Relaxed surfaces of TaMo3Ir2N3 (P63mc)

Miller indices refer to the conventional cell with roughly a = 2.9 Å, c = 30.1 Å. A slab's termination, or an adsorbate's site, needn't be the most stable one. Unless it was free, the lattice is the bulk crystal's, which may come from another functional.

A (0001) slab (4 Ir, 6 Mo, 6 N and 2 Ta atoms), relaxed in r2SCAN with the first 9 atoms held:
18
Lattice="2.8544 0 0 -1.4272 2.472 0 0 0 42.7239" pbc="T T F"
Ir 1.427 0.824 6.255
Ta 0 1.648 8.337
N 1.427 0.824 9.853
Mo 0 1.648 11.228
N 1.427 0.824 12.654
Mo 0 1.648 14.058
N 1.427 0.824 15.46
Mo 0 1.648 16.867
Ir 1.427 0.824 18.954
Ir 0 1.648 21.27
Ta 1.427 0.824 23.414
N 0 1.648 24.925
Mo 1.427 0.824 26.302
N 0 1.648 27.72
Mo 1.427 0.824 29.136
N 0 1.648 30.524
Mo 1.427 0.824 31.946
Ir 0 1.648 33.992

A (0001) slab with N added as an adsorbate (28 Ir, 42 Mo, 43 N and 14 Ta atoms), relaxed in r2SCAN with the first 63 atoms held:
127
Lattice="-1.4272 7.416 0 -7.136 2.472 0 0 0 42.7239" pbc="T T F"
Ir -1.427 0.824 6.255
Ir -5.709 3.296 6.255
Ir -2.854 3.296 6.255
Ir -7.136 5.768 6.255
Ir -4.282 5.768 6.255
Ir -1.427 5.768 6.255
Ir -5.709 8.24 6.255
Ta -2.854 1.648 8.337
Ta -7.136 4.12 8.337
Ta -4.282 4.12 8.337
Ta -1.427 4.12 8.337
Ta -5.709 6.592 8.337
Ta -2.854 6.592 8.337
Ta -7.136 9.064 8.337
N -1.427 0.824 9.853
N -5.709 3.296 9.853
N -2.854 3.296 9.853
N -7.136 5.768 9.853
N -4.282 5.768 9.853
N -1.427 5.768 9.853
N -5.709 8.24 9.853
Mo -2.854 1.648 11.228
Mo -7.136 4.12 11.228
Mo -4.282 4.12 11.228
Mo -1.427 4.12 11.228
Mo -5.709 6.592 11.228
Mo -2.854 6.592 11.228
Mo -7.136 9.064 11.228
N -1.427 0.824 12.654
N -5.709 3.296 12.654
N -2.854 3.296 12.654
N -7.136 5.768 12.654
N -4.282 5.768 12.654
N -1.427 5.768 12.654
N -5.709 8.24 12.654
Mo -2.854 1.648 14.058
Mo -7.136 4.12 14.058
Mo -4.282 4.12 14.058
Mo -1.427 4.12 14.058
Mo -5.709 6.592 14.058
Mo -2.854 6.592 14.058
Mo -7.136 9.064 14.058
N -1.427 0.824 15.46
N -5.709 3.296 15.46
N -2.854 3.296 15.46
N -7.136 5.768 15.46
N -4.282 5.768 15.46
N -1.427 5.768 15.46
N -5.709 8.24 15.46
Mo -2.854 1.648 16.867
Mo -7.136 4.12 16.867
Mo -4.282 4.12 16.867
Mo -1.427 4.12 16.867
Mo -5.709 6.592 16.867
Mo -2.854 6.592 16.867
Mo -7.136 9.064 16.867
Ir -1.427 0.824 18.954
Ir -5.709 3.296 18.954
Ir -2.854 3.296 18.954
Ir -7.136 5.768 18.954
Ir -4.282 5.768 18.954
Ir -1.427 5.768 18.954
Ir -5.709 8.24 18.954
Ir -2.855 1.648 21.268
Ir -7.136 4.12 21.268
Ir -4.282 4.12 21.269
Ir -1.427 4.12 21.269
Ir -5.709 6.592 21.269
Ir -2.855 6.592 21.268
Ir -7.136 9.064 21.269
Ta -1.427 0.824 23.408
Ta -5.709 3.295 23.41
Ta -2.854 3.297 23.41
Ta -7.136 5.768 23.41
Ta -4.283 5.768 23.41
Ta -1.428 5.768 23.41
Ta -5.709 8.24 23.41
N -2.853 1.649 24.923
N -7.136 4.119 24.923
N -4.282 4.12 24.921
N -1.427 4.12 24.919
N -5.709 6.592 24.919
N -2.856 6.593 24.923
N -7.135 9.064 24.919
Mo -1.427 0.824 26.292
Mo -5.707 3.296 26.298
Mo -2.855 3.297 26.298
Mo -7.134 5.769 26.299
Mo -4.282 5.767 26.298
Mo -1.428 5.766 26.299
Mo -5.71 8.241 26.299
N -2.853 1.648 27.72
N -7.137 4.119 27.72
N -4.282 4.12 27.721
N -1.426 4.116 27.712
N -5.706 6.595 27.712
N -2.855 6.593 27.72
N -7.14 9.065 27.712
Mo -1.427 0.824 29.117
Mo -5.709 3.295 29.133
Mo -2.853 3.297 29.133
Mo -7.134 5.767 29.136
Mo -4.283 5.769 29.133
Mo -1.429 5.767 29.136
Mo -5.709 8.243 29.136
N -2.848 1.643 30.54
N -7.143 4.117 30.54
N -4.282 4.12 30.533
N -1.424 4.108 30.508
N -5.7 6.6 30.508
N -2.854 6.6 30.54
N -7.148 9.067 30.508
Mo -1.427 0.824 31.914
Mo -5.709 3.298 31.934
Mo -2.856 3.295 31.934
Mo -7.127 5.766 31.949
Mo -4.28 5.767 31.934
Mo -1.433 5.761 31.949
Mo -5.712 8.249 31.949
Ir -3.007 1.739 34.047
Ir -4.282 4.12 34.004
Ir -6.981 4.207 34.047
Ir -1.393 4.153 33.989
Ir -2.857 6.414 34.047
Ir -5.755 6.606 33.989
Ir -7.125 9.018 33.989
N -1.427 0.824 34.739

A (0001) slab with N added as an adsorbate (28 Ir, 42 Mo, 43 N and 14 Ta atoms), relaxed in r2SCAN with the first 63 atoms held:
127
Lattice="-1.4272 7.416 0 -7.136 2.472 0 0 0 42.7239" pbc="T T F"
Ir -2.854 1.648 6.231
Ir -7.136 4.12 6.231
Ir -4.282 4.12 6.231
Ir -1.427 4.12 6.231
Ir -5.709 6.592 6.231
Ir -2.854 6.592 6.231
Ir -7.136 9.064 6.231
Mo -1.427 0.824 8.28
Mo -5.709 3.296 8.28
Mo -2.854 3.296 8.28
Mo -7.136 5.768 8.28
Mo -4.282 5.768 8.28
Mo -1.427 5.768 8.28
Mo -5.709 8.24 8.28
N -2.854 1.648 9.693
N -7.136 4.12 9.693
N -4.282 4.12 9.693
N -1.427 4.12 9.693
N -5.709 6.592 9.693
N -2.854 6.592 9.693
N -7.136 9.064 9.693
Mo -1.427 0.824 11.095
Mo -5.709 3.296 11.095
Mo -2.854 3.296 11.095
Mo -7.136 5.768 11.095
Mo -4.282 5.768 11.095
Mo -1.427 5.768 11.095
Mo -5.709 8.24 11.095
N -2.854 1.648 12.5
N -7.136 4.12 12.5
N -4.282 4.12 12.5
N -1.427 4.12 12.5
N -5.709 6.592 12.5
N -2.854 6.592 12.5
N -7.136 9.064 12.5
Mo -1.427 0.824 13.926
Mo -5.709 3.296 13.926
Mo -2.854 3.296 13.926
Mo -7.136 5.768 13.926
Mo -4.282 5.768 13.926
Mo -1.427 5.768 13.926
Mo -5.709 8.24 13.926
N -2.854 1.648 15.301
N -7.136 4.12 15.301
N -4.282 4.12 15.301
N -1.427 4.12 15.301
N -5.709 6.592 15.301
N -2.854 6.592 15.301
N -7.136 9.064 15.301
Ta -1.427 0.824 16.814
Ta -5.709 3.296 16.814
Ta -2.854 3.296 16.814
Ta -7.136 5.768 16.814
Ta -4.282 5.768 16.814
Ta -1.427 5.768 16.814
Ta -5.709 8.24 16.814
Ir -2.854 1.648 18.954
Ir -7.136 4.12 18.954
Ir -4.282 4.12 18.954
Ir -1.427 4.12 18.954
Ir -5.709 6.592 18.954
Ir -2.854 6.592 18.954
Ir -7.136 9.064 18.954
Ir -1.427 0.824 21.27
Ir -5.708 3.296 21.27
Ir -2.855 3.296 21.27
Ir -7.137 5.767 21.27
Ir -4.282 5.769 21.27
Ir -1.427 5.768 21.269
Ir -5.709 8.24 21.27
Mo -2.854 1.648 23.356
Mo -7.136 4.12 23.354
Mo -4.282 4.12 23.354
Mo -1.427 4.121 23.354
Mo -5.709 6.592 23.354
Mo -2.854 6.591 23.354
Mo -7.137 9.064 23.354
N -1.428 0.823 24.752
N -5.709 3.296 24.756
N -2.853 3.295 24.752
N -7.136 5.768 24.756
N -4.282 5.768 24.756
N -1.427 5.768 24.758
N -5.709 8.242 24.752
Mo -2.854 1.648 26.169
Mo -7.138 4.119 26.162
Mo -4.28 4.118 26.162
Mo -1.427 4.12 26.164
Mo -5.709 6.595 26.162
Mo -2.854 6.592 26.164
Mo -7.136 9.064 26.164
N -1.431 0.825 27.568
N -5.71 3.297 27.568
N -2.853 3.292 27.568
N -7.134 5.769 27.568
N -4.282 5.766 27.568
N -1.427 5.768 27.573
N -5.706 8.243 27.568
Mo -2.854 1.648 29.02
Mo -7.146 4.117 28.993
Mo -4.274 4.113 28.993
Mo -1.434 4.118 28.997
Mo -5.706 6.602 28.993
Mo -2.853 6.599 28.997
Mo -7.131 9.059 28.997
N -1.437 0.825 30.397
N -5.712 3.293 30.367
N -2.85 3.286 30.397
N -7.137 5.772 30.367
N -4.277 5.767 30.367
N -1.427 5.768 30.383
N -5.703 8.248 30.397
Ta -7.132 4.119 31.871
Ta -4.283 4.124 31.871
Ta -1.418 4.12 31.884
Ta -5.711 6.589 31.871
Ta -2.859 6.584 31.884
Ta -7.141 9.072 31.884
Ta -2.854 1.648 31.964
Ir -1.235 0.723 34.016
Ir -5.685 3.366 33.968
Ir -2.863 3.513 34.016
Ir -7.088 5.713 33.968
Ir -4.354 5.754 33.968
Ir -1.427 5.768 33.982
Ir -5.893 8.124 34.016
N -2.854 1.648 34.566

A (0001) slab with O added as an adsorbate (28 Ir, 42 Mo, 42 N, 1 O and 14 Ta atoms), relaxed in r2SCAN with the first 63 atoms held:
127
Lattice="-1.4272 7.416 0 -7.136 2.472 0 0 0 42.7239" pbc="T T F"
Ir -2.854 1.648 6.231
Ir -7.136 4.12 6.231
Ir -4.282 4.12 6.231
Ir -1.427 4.12 6.231
Ir -5.709 6.592 6.231
Ir -2.854 6.592 6.231
Ir -7.136 9.064 6.231
Mo -1.427 0.824 8.28
Mo -5.709 3.296 8.28
Mo -2.854 3.296 8.28
Mo -7.136 5.768 8.28
Mo -4.282 5.768 8.28
Mo -1.427 5.768 8.28
Mo -5.709 8.24 8.28
N -2.854 1.648 9.693
N -7.136 4.12 9.693
N -4.282 4.12 9.693
N -1.427 4.12 9.693
N -5.709 6.592 9.693
N -2.854 6.592 9.693
N -7.136 9.064 9.693
Mo -1.427 0.824 11.095
Mo -5.709 3.296 11.095
Mo -2.854 3.296 11.095
Mo -7.136 5.768 11.095
Mo -4.282 5.768 11.095
Mo -1.427 5.768 11.095
Mo -5.709 8.24 11.095
N -2.854 1.648 12.5
N -7.136 4.12 12.5
N -4.282 4.12 12.5
N -1.427 4.12 12.5
N -5.709 6.592 12.5
N -2.854 6.592 12.5
N -7.136 9.064 12.5
Mo -1.427 0.824 13.926
Mo -5.709 3.296 13.926
Mo -2.854 3.296 13.926
Mo -7.136 5.768 13.926
Mo -4.282 5.768 13.926
Mo -1.427 5.768 13.926
Mo -5.709 8.24 13.926
N -2.854 1.648 15.301
N -7.136 4.12 15.301
N -4.282 4.12 15.301
N -1.427 4.12 15.301
N -5.709 6.592 15.301
N -2.854 6.592 15.301
N -7.136 9.064 15.301
Ta -1.427 0.824 16.814
Ta -5.709 3.296 16.814
Ta -2.854 3.296 16.814
Ta -7.136 5.768 16.814
Ta -4.282 5.768 16.814
Ta -1.427 5.768 16.814
Ta -5.709 8.24 16.814
Ir -2.854 1.648 18.954
Ir -7.136 4.12 18.954
Ir -4.282 4.12 18.954
Ir -1.427 4.12 18.954
Ir -5.709 6.592 18.954
Ir -2.854 6.592 18.954
Ir -7.136 9.064 18.954
Ir -1.427 0.824 21.269
Ir -5.709 3.296 21.27
Ir -2.855 3.296 21.269
Ir -7.136 5.768 21.269
Ir -4.282 5.768 21.269
Ir -1.427 5.768 21.27
Ir -5.709 8.24 21.27
Mo -2.854 1.648 23.354
Mo -7.136 4.12 23.354
Mo -4.281 4.12 23.354
Mo -1.427 4.12 23.354
Mo -5.709 6.592 23.354
Mo -2.855 6.593 23.354
Mo -7.136 9.064 23.354
N -1.428 0.824 24.756
N -5.708 3.296 24.755
N -2.854 3.297 24.756
N -7.136 5.767 24.756
N -4.282 5.768 24.754
N -1.427 5.769 24.755
N -5.709 8.24 24.755
Mo -2.856 1.648 26.164
Mo -7.135 4.118 26.164
Mo -4.282 4.12 26.163
Mo -1.426 4.121 26.164
Mo -5.709 6.592 26.163
Mo -2.854 6.592 26.163
Mo -7.136 9.064 26.164
N -1.428 0.824 27.566
N -5.708 3.294 27.57
N -2.854 3.297 27.566
N -7.136 5.767 27.566
N -4.282 5.768 27.567
N -1.425 5.77 27.57
N -5.711 8.241 27.57
Mo -2.858 1.649 28.994
Mo -7.135 4.116 28.994
Mo -4.283 4.119 28.995
Mo -1.425 4.123 28.994
Mo -5.709 6.594 28.995
Mo -2.852 6.591 28.995
Mo -7.136 9.064 29.003
N -1.436 0.825 30.367
N -5.708 3.292 30.386
N -2.849 3.303 30.367
N -7.133 5.76 30.367
N -4.282 5.768 30.375
N -1.425 5.771 30.386
N -5.712 8.241 30.386
Ta -2.862 1.657 31.887
Ta -7.14 4.109 31.887
Ta -4.283 4.122 31.882
Ta -1.416 4.122 31.887
Ta -5.707 6.592 31.882
Ta -2.855 6.59 31.882
Ta -7.136 9.064 31.907
Ir -4.282 5.768 33.947
Ir -1.47 0.846 33.957
Ir -2.814 3.323 33.957
Ir -5.719 3.393 34.017
Ir -7.133 5.72 33.957
Ir -1.506 5.711 34.017
Ir -5.62 8.2 34.017
O -7.136 9.064 35.102

A (0001) slab with O added as an adsorbate (28 Ir, 42 Mo, 42 N, 1 O and 14 Ta atoms), relaxed in r2SCAN with the first 63 atoms held:
127
Lattice="-1.4272 7.416 0 -7.136 2.472 0 0 0 42.7239" pbc="T T F"
Ir -1.427 0.824 6.255
Ir -5.709 3.296 6.255
Ir -2.854 3.296 6.255
Ir -7.136 5.768 6.255
Ir -4.282 5.768 6.255
Ir -1.427 5.768 6.255
Ir -5.709 8.24 6.255
Ta -2.854 1.648 8.337
Ta -7.136 4.12 8.337
Ta -4.282 4.12 8.337
Ta -1.427 4.12 8.337
Ta -5.709 6.592 8.337
Ta -2.854 6.592 8.337
Ta -7.136 9.064 8.337
N -1.427 0.824 9.853
N -5.709 3.296 9.853
N -2.854 3.296 9.853
N -7.136 5.768 9.853
N -4.282 5.768 9.853
N -1.427 5.768 9.853
N -5.709 8.24 9.853
Mo -2.854 1.648 11.228
Mo -7.136 4.12 11.228
Mo -4.282 4.12 11.228
Mo -1.427 4.12 11.228
Mo -5.709 6.592 11.228
Mo -2.854 6.592 11.228
Mo -7.136 9.064 11.228
N -1.427 0.824 12.654
N -5.709 3.296 12.654
N -2.854 3.296 12.654
N -7.136 5.768 12.654
N -4.282 5.768 12.654
N -1.427 5.768 12.654
N -5.709 8.24 12.654
Mo -2.854 1.648 14.058
Mo -7.136 4.12 14.058
Mo -4.282 4.12 14.058
Mo -1.427 4.12 14.058
Mo -5.709 6.592 14.058
Mo -2.854 6.592 14.058
Mo -7.136 9.064 14.058
N -1.427 0.824 15.46
N -5.709 3.296 15.46
N -2.854 3.296 15.46
N -7.136 5.768 15.46
N -4.282 5.768 15.46
N -1.427 5.768 15.46
N -5.709 8.24 15.46
Mo -2.854 1.648 16.867
Mo -7.136 4.12 16.867
Mo -4.282 4.12 16.867
Mo -1.427 4.12 16.867
Mo -5.709 6.592 16.867
Mo -2.854 6.592 16.867
Mo -7.136 9.064 16.867
Ir -1.427 0.824 18.954
Ir -5.709 3.296 18.954
Ir -2.854 3.296 18.954
Ir -7.136 5.768 18.954
Ir -4.282 5.768 18.954
Ir -1.427 5.768 18.954
Ir -5.709 8.24 18.954
Ir -2.855 1.648 21.267
Ir -7.136 4.12 21.267
Ir -4.282 4.12 21.268
Ir -1.427 4.12 21.268
Ir -5.709 6.592 21.268
Ir -2.854 6.592 21.267
Ir -7.136 9.064 21.268
Ta -1.427 0.824 23.405
Ta -5.708 3.295 23.408
Ta -2.854 3.297 23.408
Ta -7.136 5.767 23.408
Ta -4.283 5.768 23.408
Ta -1.428 5.768 23.408
Ta -5.709 8.241 23.408
N -2.854 1.649 24.921
N -7.136 4.119 24.921
N -4.282 4.12 24.918
N -1.427 4.12 24.916
N -5.709 6.592 24.916
N -2.855 6.592 24.921
N -7.136 9.064 24.916
Mo -1.427 0.824 26.286
Mo -5.707 3.296 26.296
Mo -2.855 3.297 26.296
Mo -7.136 5.768 26.296
Mo -4.282 5.766 26.296
Mo -1.427 5.768 26.296
Mo -5.709 8.24 26.296
N -2.852 1.649 27.715
N -7.136 4.117 27.715
N -4.282 4.12 27.722
N -1.427 4.118 27.705
N -5.707 6.593 27.705
N -2.856 6.593 27.715
N -7.138 9.065 27.705
Mo -1.427 0.824 29.106
Mo -5.711 3.294 29.132
Mo -2.852 3.295 29.132
Mo -7.136 5.767 29.135
Mo -4.282 5.771 29.132
Mo -1.428 5.769 29.135
Mo -5.708 8.24 29.135
N -2.846 1.637 30.531
N -7.15 4.119 30.531
N -4.282 4.12 30.527
N -1.422 4.11 30.496
N -5.703 6.601 30.496
N -2.849 6.605 30.531
N -7.147 9.064 30.496
Mo -1.427 0.824 31.908
Mo -5.726 3.306 31.935
Mo -2.855 3.276 31.935
Mo -4.264 5.778 31.935
Mo -7.122 5.762 31.95
Mo -1.44 5.759 31.95
Mo -5.71 8.255 31.95
Ir -3.018 1.737 34.047
Ir -4.282 4.12 33.987
Ir -1.431 4.125 33.977
Ir -6.977 4.217 34.047
Ir -2.85 6.406 34.047
Ir -5.711 6.586 33.977
Ir -7.13 9.065 33.977
O -1.427 0.824 34.96
